Relaxed crystal structures

Gd4O5 (P-3m1), relaxed in r2SCAN:
{"group": "P-3m1", "cell": {"a": 3.764, "c": 12.188}, "sites": [["O", "1a", 0, 0, 0], ["Gd", "2d", "1/3", "2/3", 0.1186], ["O", "2d", "2/3", "1/3", 0.1682], ["O", "2d", "1/3", "2/3", 0.3119], ["Gd", "2d", "2/3", "1/3", 0.3608]]}

Gd4O5 (C2/m), relaxed in r2SCAN:
{"group": "C2/m", "cell": {"a": 13.976, "b": 3.648, "c": 13.626, "beta": 120.59}, "sites": [["Gd", "4i", 0.3935, 0, 0.2774], ["Gd", "4i", 0.888, 0, 0.0297], ["Gd", "4i", 0.3622, 0, 0.7674], ["Gd", "4i", 0.8582, 0, 0.4904], ["O", "4i", 0.4463, 0, 0.1465], ["O", "4i", 0.9196, 0, 0.8846], ["O", "4i", 0.3603, 0, 0.5949], ["O", "4i", 0.9541, 0, 0.3857], ["O", "4i", 0.7266, 0, 0.6537]]}

Gd4O5 (P-3m1), relaxed in r2SCAN:
{"group": "P-3m1", "cell": {"a": 3.728, "c": 83.099}, "sites": [["O", "1a", 0, 0, 0], ["Gd", "2d", "1/3", "2/3", 0.0176], ["O", "2d", "2/3", "1/3", 0.0252], ["O", "2d", "1/3", "2/3", 0.0458], ["Gd", "2d", "2/3", "1/3", 0.0534], ["O", "2c", 0, 0, 0.071], ["Gd", "2d", "1/3", "2/3", 0.0886], ["O", "2d", "2/3", "1/3", 0.0961], ["O", "2d", "1/3", "2/3", 0.1168], ["Gd", "2d", "2/3", "1/3", 0.1244], ["O", "2c", 0, 0, 0.142], ["Gd", "2d", "1/3", "2/3", 0.1596], ["O", "2d", "2/3", "1/3", 0.1671], ["O", "2d", "1/3", "2/3", 0.1878], ["Gd", "2d", "2/3", "1/3", 0.1954], ["O", "2c", 0, 0, 0.213], ["Gd", "2d", "1/3", "2/3", 0.2306], ["O", "2d", "2/3", "1/3", 0.2381], ["O", "2d", "1/3", "2/3", 0.2588], ["Gd", "2d", "2/3", "1/3", 0.2664], ["O", "2c", 0, 0, 0.284], ["Gd", "2d", "1/3", "2/3", 0.3016], ["O", "2d", "2/3", "1/3", 0.3091], ["O", "2d", "1/3", "2/3", 0.3298], ["Gd", "2d", "2/3", "1/3", 0.3374], ["O", "2c", 0, 0, 0.355], ["Gd", "2d", "1/3", "2/3", 0.3726], ["O", "2d", "2/3", "1/3", 0.38], ["O", "2d", "1/3", "2/3", 0.4014], ["Gd", "2d", "2/3", "1/3", 0.4085], ["Gd", "2d", "1/3", "2/3", 0.4474], ["Gd", "2d", "2/3", "1/3", 0.4819]]}

Gd4O5 (Pbca), relaxed in r2SCAN:
{"group": "Pbca", "cell": {"a": 10.867, "b": 10.907, "c": 10.792}, "sites": [["Gd", "8c", 0.2587, 0.2539, 0.2442], ["Gd", "8c", 0.9651, -0.0041, 0.246], ["Gd", "8c", 0.242, 0.9866, 0.0135], ["Gd", "8c", 0.0001, 0.2453, 0.985], ["O", "8c", 0.3768, 0.1414, 0.3804], ["O", "8c", 0.1494, 0.3671, 0.3899], ["O", "8c", 0.3869, 0.3864, 0.1464], ["O", "8c", 0.8805, 0.6407, 0.8827], ["O", "8c", 0.6319, 0.8745, 0.8907]]}

Gd16O23 (P1), relaxed in r2SCAN:
{"group": "P1", "cell": {"a": 9.369, "b": 9.363, "c": 9.347, "alpha": 109.48, "beta": 109.37, "gamma": 109.54}, "sites": [["Gd", "1a", 0.5, 0.5, 0.5], ["Gd", "1a", 0.4999, 0.0075, -0.0029], ["Gd", "1a", 0.0007, 0.5067, -0.0004], ["Gd", "1a", -0.0017, 0.0072, 0.4992], ["Gd", "1a", 0.2506, 0.2263, 0.9692], ["Gd", "1a", 0.2185, 0.9746, 0.2494], ["Gd", "1a", 0.9696, 0.2582, 0.2202], ["Gd", "1a", 0.7503, 0.7881, 0.0272], ["Gd", "1a", 0.7859, 0.041, 0.7553], ["Gd", "1a", 0.0284, 0.7566, 0.7803], ["Gd", "1a", 0.7505, 0.286, 0.5316], ["Gd", "1a", 0.2817, 0.5382, 0.7483], ["Gd", "1a", 0.5296, 0.7565, 0.2743], ["Gd", "1a", 0.2396, 0.7268, 0.4688], ["Gd", "1a", 0.7183, 0.4763, 0.2507], ["Gd", "1a", 0.4689, 0.2537, 0.7192], ["O", "1a", 0.7698, 0.5432, 0.5285], ["O", "1a", 0.5403, 0.5317, 0.7703], ["O", "1a", 0.4714, 0.2352, 0.4597], ["O", "1a", 0.2356, 0.4723, 0.471], ["O", "1a", 0.4595, 0.4821, 0.235], ["O", "1a", 0.7335, 1.0015, 0.9636], ["O", "1a", 0.9929, 0.9695, 0.731], ["O", "1a", 0.9601, 0.7356, 0.9897], ["O", "1a", 0.2721, 0.0191, 0.0419], ["O", "1a", 0.0127, 0.0496, 0.2715], ["O", "1a", 0.0424, 0.2783, 0.0122], ["O", "1a", 0.7701, 0.7366, 0.2564], ["O", "1a", 0.7326, 0.268, 0.7735], ["O", "1a", 0.2559, 0.7774, 0.7291], ["O", "1a", 0.2283, 0.2771, 0.7397], ["O", "1a", 0.2703, 0.746, 0.2302], ["O", "1a", 0.7393, 0.234, 0.2696], ["O", "1a", 0.9664, 0.5156, 0.237], ["O", "1a", 0.5109, 0.2485, 0.972], ["O", "1a", 0.2351, 0.9761, 0.5094], ["O", "1a", 0.0304, 0.4944, 0.7592], ["O", "1a", 0.4886, 0.7674, 0.0276], ["O", "1a", 0.7552, 0.031, 0.4893]]}

Gd4O5 (Iba2), relaxed in r2SCAN:
{"group": "Iba2", "cell": {"a": 10.948, "b": 10.913, "c": 10.744}, "sites": [["Gd", "8c", 0.2443, -0.0063, 0.25], ["Gd", "8c", 0.9629, 0.753, 0.2558], ["Gd", "8c", 0.2692, 0.7372, -0.0137], ["Gd", "4a", 0, 0, 0.9751], ["Gd", "4b", 0, 0.5, 0.0031], ["O", "8c", 0.3732, 0.8872, 0.3872], ["O", "8c", 0.148, 0.123, 0.3903], ["O", "8c", 0.6193, 0.6053, 0.6202], ["O", "8c", 0.866, 0.3814, 0.6099], ["O", "8c", 0.611, 0.3662, 0.8475]]}

Gd4O5 (C2), relaxed in r2SCAN:
{"group": "C2", "cell": {"a": 15.189, "b": 10.758, "c": 10.742, "beta": 134.6}, "sites": [["Gd", "2a", 0, 0, 0], ["Gd", "2a", 0, 0.4933, 0], ["Gd", "2b", 0, 0.4824, 0.5], ["Gd", "2b", 0, 0.9877, 0.5], ["Gd", "4c", 0.0139, 0.7335, 0.2564], ["Gd", "4c", 0.0199, 0.2515, 0.78], ["Gd", "4c", 0.2414, 0.2328, 0.2516], ["Gd", "4c", 0.2432, 0.4797, 0.4971], ["Gd", "4c", 0.2435, 0.5052, 0.9789], ["Gd", "4c", 0.2467, 0.752, 0.2316], ["O", "4c", 0.1127, 0.6434, 0.7317], ["O", "4c", 0.1142, 0.8598, 0.9716], ["O", "4c", 0.1192, 0.1049, 0.7306], ["O", "4c", 0.1189, 0.8718, 0.4963], ["O", "4c", 0.1268, 0.1202, 0.0115], ["O", "4c", 0.1266, 0.3756, 0.7532], ["O", "4c", 0.1319, 0.1154, 0.2837], ["O", "4c", 0.1338, 0.3441, 0.5], ["O", "4c", 0.1396, 0.6116, 0.2595], ["O", "4c", 0.1458, 0.3812, 0.036]]}

Gd4O5 (I4cm), relaxed in r2SCAN:
{"group": "I4cm", "cell": {"a": 10.802, "c": 10.871}, "sites": [["Gd", "4a", 0, 0, 0], ["Gd", "4b", 0.5, 0, 0.0699], ["Gd", "8c", 0.2349, 0.7349, 0.0387], ["Gd", "16d", 0.0151, 0.2505, 0.2895], ["O", "8c", 0.1045, 0.6045, 0.918], ["O", "8c", 0.1309, 0.6309, 0.1916], ["O", "8c", 0.1392, 0.6392, 0.6499], ["O", "16d", 0.126, 0.1483, 0.9082]]}

Gd4O5 (P42mc), relaxed in r2SCAN:
{"group": "P4_2mc", "cell": {"a": 7.657, "c": 10.855}, "sites": [["Gd", "2a", 0, 0, 0], ["Gd", "2b", 0.5, 0.5, 0.0663], ["Gd", "2c", 0, 0.5, 0.0354], ["Gd", "2c", 0, 0.5, 0.5381], ["Gd", "8f", 0.2603, 0.2471, 0.2915], ["O", "4e", 0.2953, 0.5, 0.9155], ["O", "4e", 0.225, 0.5, 0.1862], ["O", "4e", 0.2309, 0.5, 0.6535], ["O", "4d", 0.2776, 0, 0.9036], ["O", "4d", 0.2651, 0, 0.4108]]}

Gd4O5 (P2), relaxed in r2SCAN:
{"group": "P2", "cell": {"a": 10.833, "b": 10.809, "c": 10.802, "beta": 90.75}, "sites": [["Gd", "2e", 0.0128, 0.25, 0.2519], ["Gd", "2e", -0.0072, 0.76, 0.2483], ["Gd", "2e", 0.5122, 0.7457, 0.7493], ["Gd", "2e", 0.494, 0.2452, 0.7504], ["Gd", "2e", 0.7481, 0.2459, 0.9734], ["Gd", "2e", 0.2496, 0.7474, 0.9802], ["Gd", "2e", 0.2512, 0.7563, 0.4778], ["Gd", "2e", 0.7521, 0.2512, 0.4791], ["Gd", "2e", 0.7301, -0.0008, 0.2625], ["Gd", "2e", 0.2807, 0.4864, 0.2522], ["Gd", "2e", 0.2256, 0.4984, 0.7587], ["Gd", "2e", 0.774, -0.0053, 0.7549], ["Gd", "1a", 0, 0.9713, 0], ["Gd", "1a", 0, 0.4709, 0], ["Gd", "1d", 0.5, 0.4676, 0.5], ["Gd", "1d", 0.5, 0.9702, 0.5], ["Gd", "1c", 0.5, 0.0306, 0], ["Gd", "1c", 0.5, 0.5312, 0], ["Gd", "1b", 0, 0.5094, 0.5], ["Gd", "1b", 0, 0.0229, 0.5], ["O", "2e", 0.1057, 0.8764, 0.3842], ["O", "2e", 0.5969, 0.3764, 0.8905], ["O", "2e", 0.1345, 0.3863, 0.1396], ["O", "2e", 0.8664, 0.8924, 0.1435], ["O", "2e", 0.6315, 0.8866, 0.6418], ["O", "2e", 0.366, 0.3891, 0.6516], ["O", "2e", 0.1477, 0.1391, 0.3764], ["O", "2e", 0.6485, 0.6366, 0.8755], ["O", "2e", 0.3571, 0.1361, 0.8776], ["O", "2e", 0.6079, 0.6186, 0.6097], ["O", "2e", 0.3941, 0.1188, 0.6052], ["O", "2e", 0.1026, 0.1211, 0.1092], ["O", "2e", 0.8962, 0.6219, 0.1095], ["O", "2e", 0.373, 0.6177, 0.851], ["O", "2e", 0.6274, 0.1137, 0.8498], ["O", "2e", 0.8755, 0.1209, 0.3518], ["O", "2e", 0.3667, 0.8461, 0.6257], ["O", "2e", 0.6293, 0.3416, 0.6216], ["O", "2e", 0.8609, 0.348, 0.1293], ["O", "2e", 0.1318, 0.8455, 0.122]]}

Gd4O5 (P-3m1), relaxed in r2SCAN:
{"group": "P-3m1", "cell": {"a": 3.715, "c": 94.459}, "sites": [["O", "2d", "1/3", "2/3", 0.0091], ["O", "2d", "1/3", "2/3", 0.0718], ["O", "2d", "1/3", "2/3", 0.1345], ["O", "2d", "1/3", "2/3", 0.1972], ["O", "2d", "1/3", "2/3", 0.2599], ["O", "2d", "1/3", "2/3", 0.3226], ["O", "2d", "1/3", "2/3", 0.3853], ["O", "2d", "2/3", "1/3", 0.0536], ["O", "2d", "2/3", "1/3", 0.1163], ["O", "2d", "2/3", "1/3", 0.179], ["O", "2d", "2/3", "1/3", 0.2417], ["O", "2d", "2/3", "1/3", 0.3044], ["O", "2d", "2/3", "1/3", 0.3671], ["O", "2c", 0, 0, 0.0313], ["O", "2c", 0, 0, 0.094], ["O", "2c", 0, 0, 0.1567], ["O", "2c", 0, 0, 0.2194], ["O", "2c", 0, 0, 0.2821], ["O", "2c", 0, 0, 0.3448], ["O", "2c", 0, 0, 0.4077], ["Gd", "2d", "2/3", "1/3", 0.0158], ["Gd", "2d", "1/3", "2/3", 0.0469], ["Gd", "2d", "2/3", "1/3", 0.0785], ["Gd", "2d", "1/3", "2/3", 0.1096], ["Gd", "2d", "2/3", "1/3", 0.1412], ["Gd", "2d", "1/3", "2/3", 0.1723], ["Gd", "2d", "2/3", "1/3", 0.2039], ["Gd", "2d", "1/3", "2/3", 0.235], ["Gd", "2d", "2/3", "1/3", 0.2666], ["Gd", "2d", "1/3", "2/3", 0.2977], ["Gd", "2d", "2/3", "1/3", 0.3293], ["Gd", "2d", "1/3", "2/3", 0.3604], ["Gd", "2d", "2/3", "1/3", 0.392], ["Gd", "2d", "1/3", "2/3", 0.4224], ["Gd", "2d", "2/3", "1/3", 0.4528], ["Gd", "2d", "1/3", "2/3", 0.485]]}

Gd4O5 (I4cm), relaxed in r2SCAN+rVV10:
{"group": "I4cm", "cell": {"a": 10.768, "c": 10.833}, "sites": [["Gd", "4a", 0, 0, 0], ["Gd", "4b", 0.5, 0, 0.0688], ["Gd", "8c", 0.2349, 0.7349, 0.038], ["Gd", "16d", 0.0151, 0.2502, 0.2885], ["O", "8c", 0.1045, 0.6045, 0.917], ["O", "8c", 0.131, 0.631, 0.1911], ["O", "8c", 0.1392, 0.6392, 0.6489], ["O", "16d", 0.1259, 0.1483, 0.9076]]}
